Relaxed structures from a DFT study of these cases:
- the reaction Ti(HCOO)3* + HCOOH(g) → Ti(HCOO)4* + H* (on O) at a top Ti atom (originally bonded to 5 O) on bare anatase TiO2(101)
- the reaction Ti(HCOO)4* + 4 H* (on O) → Ti vacancy holding 4 H + Ti(HCOO)4(g) at a top Ti atom (originally bonded to 5 O) on bare anatase TiO2(101)
- the reaction Ti* + 4 HCOOH(g) → Ti vacancy holding 4 H + Ti(HCOO)4(g) at a top Ti atom (originally bonded to 5 O) on bare anatase TiO2(101)
- the etch reaction TiO2(s) + 4 HCOOH(g) → Ti(HCOO)4(g) + 2 H2O(g) of bulk TiO2 (I41/amd)
- a top Ti atom (originally bonded to 5 O) carrying 3 HCOO (the surface has 3 H on its O atoms) on bare anatase TiO2(101)
- a top Ti atom (originally bonded to 5 O) carrying 4 HCOO (the surface has 4 H on its O atoms) on bare anatase TiO2(101)

They can include metastable forms and reference structures, such as a clean host or a free molecule. Learned potentials proposed many of the starting structures, and made any amorphous part.

A slab (4 C, 8 H, 136 O and 64 Ti atoms), relaxed in r2SCAN+rVV10 with the first 48 atoms held:
212
Lattice="12.7285 0 0 -3.7716 12.1569 0 0 0 32.5" pbc="T T F"
O 11.499 0.903 6
O 6.255 2.423 6
O 1.01 3.942 6
O 8.494 5.462 6
O 3.249 6.982 6
O -1.995 8.501 6
O 5.488 10.021 6
O 0.244 11.54 6
O 8.688 0.63 6.66
O 3.443 2.15 6.66
O 10.927 3.67 6.66
O 5.682 5.189 6.66
O 0.438 6.709 6.66
O 7.922 8.229 6.66
O 2.677 9.748 6.66
O -2.568 11.268 6.66
Ti 2.732 0.33 6.878
Ti 10.216 1.849 6.878
Ti 4.971 3.369 6.878
Ti -0.273 4.889 6.878
Ti 7.211 6.408 6.878
Ti 1.966 7.928 6.878
Ti 9.45 9.448 6.878
Ti 4.205 10.967 6.878
Ti 12.449 0.203 7.408
O 1.151 1.494 7.402
Ti 7.205 1.722 7.408
O 8.635 3.014 7.402
Ti 1.96 3.242 7.408
O 3.39 4.533 7.402
Ti 9.444 4.762 7.408
O -1.854 6.053 7.402
Ti 4.199 6.281 7.408
O 5.63 7.573 7.402
Ti -1.045 7.801 7.408
O 0.385 9.092 7.402
Ti 6.439 9.32 7.408
O 7.869 10.612 7.402
Ti 1.194 10.84 7.408
O 2.624 12.132 7.402
O 10.98 1.286 8.378
O 5.735 2.806 8.378
O 0.491 4.326 8.378
O 7.974 5.845 8.378
O 2.73 7.365 8.378
O -2.515 8.884 8.378
O 4.969 10.404 8.378
O -0.276 11.924 8.378
O 9.787 4.511 9.443
O 4.536 6.028 9.448
O 7.549 1.468 9.454
O 2.305 2.984 9.463
O -0.701 7.55 9.455
O 6.781 9.074 9.453
O 1.538 10.588 9.463
O -3.702 12.108 9.465
Ti 11.405 0.98 10.321
Ti 6.132 2.497 10.306
Ti 0.907 4.016 10.321
Ti 8.378 5.554 10.316
Ti 3.119 7.072 10.305
Ti -2.101 8.59 10.314
Ti 5.371 10.109 10.319
Ti 0.137 11.615 10.296
O 4.696 1.223 10.384
O -0.544 2.744 10.38
O 6.932 4.263 10.374
O 1.693 5.783 10.383
O 9.174 7.311 10.378
O 3.929 8.824 10.386
O -1.314 10.347 10.384
O 6.174 11.864 10.381
O 2.373 0.594 10.947
O 9.857 2.114 10.931
O 4.611 3.626 10.936
O -0.632 5.152 10.933
O 6.85 6.674 10.921
O 1.607 8.19 10.933
O 9.093 9.716 10.94
O 3.849 11.231 10.937
Ti 8.449 0.819 11.001
Ti 3.182 2.33 11.029
Ti 10.67 3.859 10.98
Ti 5.432 5.369 10.975
Ti 0.178 6.889 11.013
Ti 7.67 8.424 10.991
Ti 2.439 9.927 11.045
Ti -2.817 11.458 11.035
O 6.987 1.87 11.841
O 9.229 4.921 11.832
O 3.978 6.448 11.841
O -1.256 7.965 11.843
O 0.964 11.006 11.845
O 12.235 0.36 11.859
O 1.748 3.399 11.855
O 6.215 9.485 11.85
O 10.996 3.617 12.946
O 5.747 5.143 12.932
O 7.985 8.185 12.946
O 8.763 0.565 12.977
O 3.511 2.089 13.002
O 0.516 6.667 12.972
O 2.735 9.707 12.986
O -2.491 11.218 13.003
Ti 4.265 6.216 13.746
Ti 1.288 10.76 13.741
Ti 12.598 0.113 13.823
Ti 7.291 1.624 13.754
Ti 2.092 3.145 13.822
O 8.124 3.38 13.835
Ti 9.565 4.688 13.794
O 10.367 6.433 13.842
Ti -0.924 7.728 13.791
Ti 6.538 9.247 13.799
O 5.869 0.353 13.876
O 0.651 1.867 13.884
O 2.876 4.911 13.874
O 5.106 7.954 13.896
O -0.137 9.479 13.883
O 7.36 10.992 13.897
O 11.053 1.244 14.427
O 5.807 2.747 14.423
O 0.554 4.273 14.408
Ti 6.628 4.485 14.423
O 8.047 5.792 14.397
O -2.447 8.836 14.429
Ti -0.882 2.997 14.472
Ti 1.347 6.011 14.547
O 2.799 7.301 14.472
Ti 8.854 7.554 14.463
O 5.054 10.355 14.493
O -0.213 11.875 14.494
Ti 5.879 12.113 14.532
Ti 4.363 1.457 14.588
Ti 3.632 9.051 14.63
Ti -1.636 10.581 14.601
O 8.166 1.01 15.338
O 10.427 4.045 15.331
O 5.174 5.523 15.299
O -0.088 7.073 15.342
O 7.428 8.586 15.324
O 2.111 10.156 15.333
O 2.938 2.54 15.388
O -3.071 11.655 15.387
O -0.503 2.736 16.43
O 7.002 4.243 16.391
O 9.222 7.274 16.407
O 4.749 1.247 16.519
O 1.646 5.694 16.479
O 3.85 8.87 16.5
O -1.328 10.274 16.532
O 6.227 11.946 16.52
Ti 8.378 0.761 17.232
Ti 5.445 5.427 17.173
Ti 2.401 9.879 17.177
O 9.285 2.548 17.331
Ti 0.224 6.85 17.344
O 6.518 6.857 17.347
H 3.852 7.412 17.312
Ti 7.661 8.282 17.317
O 1.02 8.596 17.329
O 3.288 11.634 17.32
O 1.832 1.006 17.44
Ti 3.296 2.318 17.417
Ti 10.764 3.819 17.38
O -1.216 5.552 17.376
H 5.3 9.303 17.37
O 8.507 10.16 17.429
Ti -2.713 11.399 17.414
O 4.055 4.046 17.479
O 3.922 6.497 17.693
Ti 7.815 3.659 17.837
O 6.171 9.475 17.802
Ti 0.262 2.171 17.93
Ti 9.947 6.747 17.934
O 0.938 11.028 18.008
Ti 7.082 11.266 18.016
Ti 5.478 0.616 18.112
O 7.034 1.885 18.105
Ti 2.435 5.196 18.077
O 12.252 0.381 18.178
O 1.75 3.39 18.183
O 9.23 4.9 18.184
O -1.262 7.913 18.161
Ti -0.52 9.747 18.158
O 11.674 3.116 18.799
O 1.128 6.228 18.822
O 8.661 7.701 18.78
O 9.299 0.093 18.862
O 4.204 1.649 18.889
O 6.323 4.499 18.856
O -1.842 10.748 18.888
O 3.128 9.333 18.978
H 5.67 3.862 19.183
H 4.983 11.873 19.565
O 3.403 5.204 19.993
O 0.345 9.272 20.017
O 7.305 10.525 19.984
O 2.553 12.129 19.978
Ti 3.515 8.989 20.556
C 4.079 5.915 20.747
O 4.25 7.177 20.687
C 0.674 8.292 20.708
O 5.318 9.797 20.705
C 6.589 9.849 20.738
H -0.075 7.533 20.973
C 2.223 11.582 21.038
O 1.839 8.099 21.177
H 7.089 9.256 21.517
O 2.803 10.56 21.535
H 4.614 5.416 21.569
H 1.395 11.995 21.631

A slab (4 C, 8 H, 136 O and 64 Ti atoms), relaxed in r2SCAN+rVV10 with the first 48 atoms held:
212
Lattice="12.7285 0 0 -3.7716 12.1569 0 0 0 32.5" pbc="T T F"
O 11.499 0.903 6
O 6.255 2.423 6
O 1.01 3.942 6
O 8.494 5.462 6
O 3.249 6.982 6
O -1.995 8.501 6
O 5.488 10.021 6
O 0.244 11.54 6
O 8.688 0.63 6.66
O 3.443 2.15 6.66
O 10.927 3.67 6.66
O 5.682 5.189 6.66
O 0.438 6.709 6.66
O 7.922 8.229 6.66
O 2.677 9.748 6.66
O -2.568 11.268 6.66
Ti 2.732 0.33 6.878
Ti 10.216 1.849 6.878
Ti 4.971 3.369 6.878
Ti -0.273 4.889 6.878
Ti 7.211 6.408 6.878
Ti 1.966 7.928 6.878
Ti 9.45 9.448 6.878
Ti 4.205 10.967 6.878
Ti 12.449 0.203 7.408
O 1.151 1.494 7.402
Ti 7.205 1.722 7.408
O 8.635 3.014 7.402
Ti 1.96 3.242 7.408
O 3.39 4.533 7.402
Ti 9.444 4.762 7.408
O -1.854 6.053 7.402
Ti 4.199 6.281 7.408
O 5.63 7.573 7.402
Ti -1.045 7.801 7.408
O 0.385 9.092 7.402
Ti 6.439 9.32 7.408
O 7.869 10.612 7.402
Ti 1.194 10.84 7.408
O 2.624 12.132 7.402
O 10.98 1.286 8.378
O 5.735 2.806 8.378
O 0.491 4.326 8.378
O 7.974 5.845 8.378
O 2.73 7.365 8.378
O -2.515 8.884 8.378
O 4.969 10.404 8.378
O -0.276 11.924 8.378
O 9.787 4.509 9.445
O 4.538 6.028 9.448
O 7.549 1.467 9.454
O 2.305 2.986 9.464
O -0.703 7.546 9.456
O 6.782 9.075 9.451
O 1.537 10.588 9.456
O -3.702 12.11 9.463
Ti 11.39 0.985 10.313
Ti 6.143 2.499 10.314
Ti 0.906 4.015 10.319
Ti 8.38 5.553 10.317
Ti 3.121 7.065 10.307
Ti -2.098 8.583 10.316
Ti 5.373 10.11 10.319
Ti 0.128 11.632 10.306
O 4.698 1.224 10.386
O -0.547 2.742 10.381
O 6.933 4.267 10.375
O 1.69 5.781 10.383
O 9.175 7.311 10.379
O 3.927 8.824 10.378
O -1.312 10.349 10.382
O 6.173 11.864 10.382
O 2.378 0.593 10.946
O 9.857 2.112 10.933
O 4.611 3.63 10.937
O -0.634 5.151 10.936
O 6.851 6.676 10.926
O 1.605 8.19 10.927
O 9.094 9.718 10.938
O 3.845 11.23 10.935
Ti 8.437 0.82 11.012
Ti 3.19 2.339 11.034
Ti 10.668 3.862 10.987
Ti 5.432 5.373 10.983
Ti 0.178 6.888 11.02
Ti 7.669 8.423 10.991
Ti 2.429 9.928 10.999
Ti -2.816 11.451 11.018
O 6.992 1.879 11.842
O 9.231 4.923 11.833
O 3.972 6.441 11.84
O -1.252 7.974 11.845
O 6.215 9.484 11.847
O 0.976 11.002 11.846
O 12.234 0.356 11.854
O 1.744 3.396 11.855
O 5.743 5.142 12.941
O 7.992 8.192 12.944
O 8.753 0.56 12.976
O 3.513 2.093 12.999
O 10.991 3.615 12.952
O 0.517 6.667 12.974
O 2.742 9.685 12.969
O -2.484 11.224 12.999
Ti 12.559 0.124 13.78
Ti 7.321 1.629 13.795
Ti 2.085 3.133 13.816
O 8.125 3.391 13.84
Ti 9.566 4.688 13.8
Ti 4.27 6.193 13.755
O 10.372 6.436 13.84
Ti -0.912 7.716 13.804
Ti 6.547 9.253 13.801
Ti 1.289 10.793 13.754
O 5.877 0.36 13.873
O 0.641 1.859 13.882
O 2.876 4.9 13.883
O 5.101 7.954 13.864
O -0.122 9.483 13.899
O 7.352 10.991 13.88
O 11.047 1.238 14.423
O 5.805 2.758 14.425
O 0.549 4.268 14.405
O 8.048 5.801 14.391
O -2.437 8.841 14.435
Ti -0.89 2.996 14.487
Ti 6.628 4.497 14.453
O 2.799 7.297 14.471
Ti 8.858 7.553 14.462
Ti 3.613 9.038 14.504
O 5.046 10.341 14.502
O -0.195 11.874 14.488
Ti 4.381 1.478 14.601
Ti 1.343 5.998 14.564
Ti -1.625 10.574 14.563
Ti 5.844 12.113 14.555
O 8.178 1.02 15.343
O 10.428 4.052 15.338
O 5.176 5.552 15.308
O -0.087 7.072 15.345
O 7.434 8.591 15.318
O 2.182 10.167 15.324
O 2.922 2.512 15.382
O -3.09 11.64 15.373
O -0.505 2.739 16.436
O 7.016 4.237 16.385
O 9.23 7.269 16.401
O 4.769 1.256 16.516
O 1.651 5.699 16.473
O 3.87 8.802 16.507
O -1.316 10.317 16.538
O 6.227 11.92 16.488
H 3.863 7.903 16.942
Ti 5.359 5.493 17.22
Ti 2.413 10.027 17.203
O 9.284 2.561 17.344
O 6.551 6.877 17.349
Ti 7.667 8.285 17.31
O 1.007 8.629 17.321
Ti -2.853 11.4 17.281
O 3.304 11.661 17.332
Ti 8.503 0.782 17.363
O 1.817 0.981 17.442
Ti 3.263 2.295 17.406
Ti 10.77 3.817 17.403
O 4.056 4.007 17.426
O -1.194 5.544 17.403
Ti 0.253 6.81 17.384
H 5.308 9.319 17.36
O 8.531 10.148 17.44
O 3.924 6.467 17.745
Ti 7.781 3.689 17.845
O 6.185 9.501 17.769
Ti 0.28 2.173 17.933
Ti 9.951 6.745 17.93
O 0.939 11.041 17.95
Ti -0.428 9.678 18.033
O 12.245 0.367 18.15
Ti 5.506 0.69 18.137
Ti 2.526 5.213 18.062
O -1.253 7.922 18.139
Ti 6.967 11.31 18.083
O 7.036 1.917 18.158
O 1.756 3.374 18.163
O 9.236 4.908 18.184
O 9.355 0.115 18.834
O 11.673 3.101 18.81
O 1.169 6.236 18.824
O 8.702 7.725 18.788
O 4.187 1.65 18.888
O 6.302 4.549 18.858
O 3.192 9.415 18.923
O -1.932 10.683 18.923
H 5.658 3.94 19.248
H -2.514 10.228 19.543
O 3.35 5.051 20.023
O 0.245 9.329 19.995
O 7.337 10.47 20.002
O 2.407 12.117 19.988
Ti 3.661 9.103 20.494
O 5.623 9.15 20.621
O 3.7 7.161 20.684
C 6.793 9.623 20.731
C 3.736 5.905 20.836
C 3.363 12.027 20.77
H 7.641 0.78 21.123
C 0.702 9.112 21.118
O 3.814 10.936 21.247
O 1.931 9.027 21.442
H 7.389 9.224 21.566
H 4.159 5.543 21.785
H 0.004 8.974 21.958

A slab (4 C, 8 H, 136 O and 64 Ti atoms), relaxed in r2SCAN+rVV10 with the first 48 atoms held:
212
Lattice="12.7285 0 0 -3.7716 12.1569 0 0 0 32.5" pbc="T T F"
O 11.499 0.903 6
O 6.255 2.423 6
O 1.01 3.942 6
O 8.494 5.462 6
O 3.249 6.982 6
O -1.995 8.501 6
O 5.488 10.021 6
O 0.244 11.54 6
O 8.688 0.63 6.66
O 3.443 2.15 6.66
O 10.927 3.67 6.66
O 5.682 5.189 6.66
O 0.438 6.709 6.66
O 7.922 8.229 6.66
O 2.677 9.748 6.66
O -2.568 11.268 6.66
Ti 2.732 0.33 6.878
Ti 10.216 1.849 6.878
Ti 4.971 3.369 6.878
Ti -0.273 4.889 6.878
Ti 7.211 6.408 6.878
Ti 1.966 7.928 6.878
Ti 9.45 9.448 6.878
Ti 4.205 10.967 6.878
Ti 12.449 0.203 7.408
O 1.151 1.494 7.402
Ti 7.205 1.722 7.408
O 8.635 3.014 7.402
Ti 1.96 3.242 7.408
O 3.39 4.533 7.402
Ti 9.444 4.762 7.408
O -1.854 6.053 7.402
Ti 4.199 6.281 7.408
O 5.63 7.573 7.402
Ti -1.045 7.801 7.408
O 0.385 9.092 7.402
Ti 6.439 9.32 7.408
O 7.869 10.612 7.402
Ti 1.194 10.84 7.408
O 2.624 12.132 7.402
O 10.98 1.286 8.378
O 5.735 2.806 8.378
O 0.491 4.326 8.378
O 7.974 5.845 8.378
O 2.73 7.365 8.378
O -2.515 8.884 8.378
O 4.969 10.404 8.378
O -0.276 11.924 8.378
O 9.788 4.51 9.446
O 4.536 6.029 9.449
O 7.549 1.47 9.453
O 2.304 2.985 9.464
O -0.701 7.547 9.459
O 6.783 9.074 9.451
O 1.537 10.588 9.456
O -3.702 12.109 9.462
Ti 11.391 0.986 10.311
Ti 6.144 2.494 10.313
Ti 0.906 4.017 10.32
Ti 8.379 5.552 10.317
Ti 3.12 7.068 10.308
Ti -2.099 8.582 10.316
Ti 5.375 10.111 10.315
Ti 0.128 11.63 10.306
O 4.696 1.223 10.386
O -0.546 2.744 10.381
O 6.932 4.266 10.375
O 1.689 5.783 10.384
O 9.176 7.31 10.379
O 3.928 8.824 10.378
O -1.312 10.347 10.383
O 6.175 11.864 10.382
O 2.377 0.592 10.945
O 9.858 2.113 10.931
O 4.609 3.629 10.936
O -0.633 5.153 10.94
O 6.85 6.675 10.925
O 1.606 8.191 10.935
O 9.094 9.716 10.939
O 3.846 11.231 10.928
Ti 8.44 0.82 11.016
Ti 3.19 2.339 11.033
Ti 10.668 3.862 10.988
Ti 5.43 5.37 10.979
Ti 0.178 6.889 11.022
Ti 7.669 8.42 10.994
Ti 2.432 9.931 11.001
Ti -2.816 11.45 11.018
O 6.985 1.872 11.841
O 9.229 4.922 11.833
O 3.971 6.442 11.842
O -1.256 7.968 11.847
O 6.216 9.484 11.844
O 0.975 10.999 11.848
O 12.237 0.359 11.853
O 1.746 3.399 11.855
O 5.743 5.142 12.933
O 7.991 8.191 12.949
O 8.755 0.562 12.968
O 3.509 2.089 13
O 10.992 3.617 12.953
O 0.517 6.669 12.984
O 2.755 9.7 12.971
O -2.484 11.222 12.998
Ti 12.564 0.127 13.777
Ti 7.325 1.615 13.794
Ti 2.084 3.141 13.817
O 8.126 3.385 13.838
Ti 9.564 4.686 13.8
Ti 4.266 6.202 13.756
O 10.365 6.437 13.841
Ti -0.923 7.716 13.806
Ti 6.554 9.255 13.791
Ti 1.285 10.783 13.756
O 5.882 0.342 13.896
O 0.643 1.867 13.882
O 2.867 4.912 13.878
O 5.102 7.953 13.863
O -0.137 9.483 13.882
O 7.366 10.988 13.886
O 11.049 1.241 14.412
O 5.803 2.75 14.408
O 0.549 4.272 14.417
Ti 6.624 4.485 14.429
O 8.042 5.792 14.394
O -2.445 8.84 14.445
Ti -0.887 3.001 14.488
O 2.806 7.301 14.5
Ti 8.852 7.546 14.482
Ti 3.629 9.057 14.506
O 5.049 10.349 14.471
O -0.196 11.872 14.49
Ti 4.377 1.475 14.596
Ti 1.345 6.012 14.57
Ti -1.628 10.572 14.567
Ti 5.856 12.119 14.561
O 8.186 1.022 15.335
O 10.427 4.055 15.339
O 5.169 5.527 15.299
O 7.41 8.58 15.324
O 2.135 10.095 15.327
O 2.93 2.529 15.381
O -0.09 7.082 15.355
O -3.079 11.655 15.372
O -0.524 2.72 16.439
O 6.982 4.221 16.39
O 9.221 7.255 16.394
O 4.767 1.277 16.519
O 1.627 5.69 16.491
O 3.939 8.881 16.509
O -1.306 10.32 16.537
O 6.221 11.901 16.472
H 4.807 9.124 16.938
Ti 5.443 5.44 17.189
Ti 2.406 10.026 17.204
O 9.287 2.548 17.337
O 6.51 6.84 17.339
Ti 7.605 8.352 17.32
Ti -2.856 11.424 17.282
O 3.279 11.671 17.301
Ti 8.52 0.751 17.368
O 1.825 0.998 17.434
Ti 3.271 2.303 17.406
Ti 10.767 3.822 17.402
O -1.213 5.549 17.412
Ti 0.22 6.821 17.387
H 3.817 7.39 17.377
O 1.01 8.621 17.353
O 8.56 10.123 17.394
O 4.018 4.039 17.468
O 3.905 6.476 17.738
Ti 7.794 3.655 17.842
O 6.201 9.484 17.783
Ti 0.237 2.127 17.938
Ti 9.905 6.758 17.934
Ti -0.44 9.684 18.037
O 0.936 11.048 17.951
O 12.253 0.34 18.139
Ti 5.508 0.687 18.135
Ti 2.426 5.146 18.086
O -1.277 7.933 18.133
Ti 6.924 11.171 18.064
O 7.046 1.903 18.174
O 1.721 3.369 18.186
O 9.215 4.898 18.181
O 9.337 0.062 18.818
O 11.659 3.095 18.811
O 1.132 6.223 18.839
O 8.65 7.728 18.786
O 4.191 1.66 18.886
O 6.309 4.513 18.855
O 3.209 9.44 18.92
O -1.928 10.704 18.921
H 5.651 3.895 19.208
H -2.499 10.289 19.577
O 3.343 5.07 20.007
O 0.232 9.338 20.008
O 7.355 10.473 20.029
O 2.403 12.111 19.984
Ti 3.675 9.131 20.493
O 3.691 7.186 20.648
O 5.636 9.16 20.65
C 3.757 5.932 20.799
C 6.804 9.64 20.768
C 3.371 12.044 20.755
H 7.648 0.806 21.082
C 0.709 9.128 21.125
O 3.834 10.964 21.244
O 1.943 9.058 21.435
H 7.387 9.262 21.621
H 4.232 5.577 21.726
H 0.024 8.983 21.974

A slab (4 C, 8 H, 136 O and 64 Ti atoms), relaxed in r2SCAN+rVV10 with the first 48 atoms held:
212
Lattice="12.7285 0 0 -3.7716 12.1569 0 0 0 32.5" pbc="T T F"
O 11.499 0.903 6
O 6.255 2.423 6
O 1.01 3.942 6
O 8.494 5.462 6
O 3.249 6.982 6
O -1.995 8.501 6
O 5.488 10.021 6
O 0.244 11.54 6
O 8.688 0.63 6.66
O 3.443 2.15 6.66
O 10.927 3.67 6.66
O 5.682 5.189 6.66
O 0.438 6.709 6.66
O 7.922 8.229 6.66
O 2.677 9.748 6.66
O -2.568 11.268 6.66
Ti 2.732 0.33 6.878
Ti 10.216 1.849 6.878
Ti 4.971 3.369 6.878
Ti -0.273 4.889 6.878
Ti 7.211 6.408 6.878
Ti 1.966 7.928 6.878
Ti 9.45 9.448 6.878
Ti 4.205 10.967 6.878
Ti 12.449 0.203 7.408
O 1.151 1.494 7.402
Ti 7.205 1.722 7.408
O 8.635 3.014 7.402
Ti 1.96 3.242 7.408
O 3.39 4.533 7.402
Ti 9.444 4.762 7.408
O -1.854 6.053 7.402
Ti 4.199 6.281 7.408
O 5.63 7.573 7.402
Ti -1.045 7.801 7.408
O 0.385 9.092 7.402
Ti 6.439 9.32 7.408
O 7.869 10.612 7.402
Ti 1.194 10.84 7.408
O 2.624 12.132 7.402
O 10.98 1.286 8.378
O 5.735 2.806 8.378
O 0.491 4.326 8.378
O 7.974 5.845 8.378
O 2.73 7.365 8.378
O -2.515 8.884 8.378
O 4.969 10.404 8.378
O -0.276 11.924 8.378
O 9.783 4.508 9.447
O -0.704 7.551 9.445
O 7.55 1.468 9.457
O 2.307 2.986 9.457
O 4.539 6.026 9.452
O 6.781 9.073 9.453
O 1.539 10.589 9.46
O -3.701 12.108 9.463
Ti 11.4 0.982 10.319
Ti 6.142 2.503 10.306
Ti 0.905 4.016 10.316
Ti 8.374 5.545 10.317
Ti 3.132 7.062 10.318
Ti -2.108 8.594 10.317
Ti 5.367 10.111 10.313
Ti 0.131 11.626 10.312
O 4.701 1.223 10.384
O -0.547 2.743 10.381
O 6.932 4.263 10.382
O 1.691 5.782 10.378
O 9.17 7.311 10.375
O 3.93 8.826 10.38
O -1.31 10.347 10.386
O 6.172 11.863 10.382
O 2.378 0.592 10.94
O 9.857 2.112 10.937
O 4.613 3.63 10.94
O -0.634 5.152 10.925
O 6.847 6.674 10.927
O 1.607 8.193 10.928
O 9.094 9.716 10.941
O 3.847 11.229 10.938
Ti 8.448 0.817 11.013
Ti 3.191 2.337 11.023
Ti 10.669 3.861 10.987
Ti 5.421 5.377 11
Ti 0.177 6.892 10.984
Ti 7.67 8.415 10.986
Ti 2.426 9.928 11.007
Ti -2.819 11.458 11.029
O 6.989 1.873 11.843
O 1.746 3.392 11.846
O 9.227 4.925 11.835
O 3.98 6.446 11.844
O -1.256 7.966 11.835
O 6.214 9.487 11.85
O 12.235 0.355 11.854
O 0.982 10.999 11.855
O 10.989 3.62 12.948
O 0.517 6.669 12.941
O 7.985 8.182 12.945
O 8.757 0.562 12.985
O 3.514 2.081 12.986
O 5.749 5.148 12.959
O 2.758 9.688 12.983
O -2.48 11.225 12.997
Ti 12.593 0.113 13.815
Ti 7.3 1.643 13.758
Ti 2.089 3.132 13.806
O 8.111 3.392 13.842
Ti 9.548 4.673 13.799
Ti 4.302 6.182 13.805
O 10.366 6.431 13.849
Ti -0.919 7.733 13.792
Ti 6.527 9.262 13.774
Ti 1.296 10.772 13.777
O 5.88 0.352 13.88
O 0.642 1.861 13.872
O 2.879 4.899 13.859
O 5.115 7.955 13.881
O -0.112 9.473 13.895
O 7.349 10.998 13.88
O 11.053 1.242 14.424
O 5.797 2.755 14.422
O 0.551 4.271 14.389
O 8.047 5.799 14.425
Ti 8.869 7.542 14.445
O -2.437 8.839 14.401
Ti -0.886 2.995 14.479
Ti 6.602 4.507 14.5
Ti 1.345 6.007 14.472
O 2.804 7.304 14.452
Ti 3.609 9.037 14.526
O 5.056 10.341 14.527
O -0.194 11.859 14.495
Ti 4.373 1.468 14.583
Ti -1.636 10.58 14.593
Ti 5.875 12.113 14.555
O 8.17 1.028 15.341
O 10.411 4.027 15.331
O 5.159 5.547 15.342
O -0.068 7.069 15.32
O 7.444 8.617 15.313
O 2.191 10.142 15.348
O 2.916 2.497 15.36
O -3.078 11.631 15.375
O -0.492 2.749 16.425
O 6.996 4.22 16.399
O 1.7 5.724 16.404
O 9.25 7.33 16.413
O 4.758 1.229 16.503
O -1.333 10.251 16.527
O 6.241 11.973 16.517
O 3.881 8.761 16.551
H 3.906 7.879 16.984
Ti 8.409 0.82 17.239
Ti 7.559 8.309 17.217
O 4.047 3.972 17.335
O -1.223 5.576 17.317
O 6.474 6.951 17.268
O 1.042 8.589 17.344
Ti 2.381 9.954 17.257
O 3.31 11.636 17.329
O 1.813 0.987 17.385
Ti 3.275 2.254 17.395
O 9.306 2.541 17.385
Ti 10.724 3.782 17.385
Ti 5.411 5.372 17.382
Ti 0.271 6.85 17.355
Ti -2.723 11.382 17.404
H 5.272 9.347 17.467
O 8.505 10.18 17.462
O 6.172 9.527 17.823
Ti 0.279 2.199 17.931
Ti 7.707 3.729 17.923
Ti 2.503 5.177 17.906
Ti 10.022 6.693 17.859
O 0.949 11.019 17.977
Ti 7.1 11.321 18.043
Ti 5.501 0.659 18.119
O 7.016 1.899 18.086
O 3.968 6.322 18.061
O 12.268 0.408 18.191
O 1.788 3.354 18.205
O 9.263 4.92 18.166
O -1.243 7.894 18.183
Ti -0.528 9.733 18.156
O 11.687 3.138 18.796
O 6.401 4.637 18.797
O 1.176 6.154 18.772
O 8.643 7.652 18.827
O 9.305 0.145 18.856
O 4.156 1.592 18.873
O -1.83 10.748 18.882
O 3.167 9.412 18.997
H 5.031 11.841 19.547
H 8.044 7.458 19.589
O 6.27 0.036 19.968
O 0.345 9.307 20.01
O 7.282 10.688 20.028
H 5.559 5.988 20.553
O 6.719 7.648 20.619
Ti 3.509 9.233 20.637
C 5.643 7.073 20.699
C 0.723 8.344 20.702
O 5.193 10.328 20.742
H 0.024 7.529 20.932
C 6.464 10.283 20.873
O 4.52 7.665 20.979
C 2.182 11.787 21.098
O 1.884 8.231 21.2
O 2.663 10.744 21.64
H 5.23 0.197 21.698
H 6.858 9.916 21.825

A molecule (4 C, 4 H, 8 O and 1 Ti atoms), relaxed in r2SCAN+rVV10:
17
pbc="F F F"
Ti 0 0.001 0
O -0.152 -1.836 -0.933
C -0.181 -2.421 0.197
O -0.113 -1.718 1.231
H -0.263 -3.514 0.252
O 0.088 0.806 1.955
C 0.168 1.949 1.452
O 0.158 2.052 0.183
H 0.245 2.847 2.078
O -2.025 0.045 0.403
C -2.267 0.408 -0.792
O -1.3 0.557 -1.574
H -3.3 0.583 -1.119
O 2.019 -0.261 0.346
C 2.279 0.063 -0.856
O 1.325 0.357 -1.611
H 3.317 0.082 -1.211

A molecule (4 C, 4 H, 8 O and 1 Ti atoms), relaxed in r2SCAN+rVV10:
17
pbc="F F F"
Ti 0.07 -0.211 0.296
O -1.465 0.808 -0.729
C -2.273 0.352 0.116
O -1.831 -0.396 1.045
H -3.342 0.589 0.061
O 1.04 -0.072 2.091
C 0.732 1.154 2.2
O 0.025 1.67 1.3
H 1.082 1.739 3.059
O 0.642 -2.147 0.611
C 0.035 -2.534 -0.435
O -0.602 -1.681 -1.1
H 0.077 -3.586 -0.742
O 2.53 1.308 -2.507
C 1.466 1.117 -2.003
O 1.306 0.389 -0.878
H 0.508 1.501 -2.385
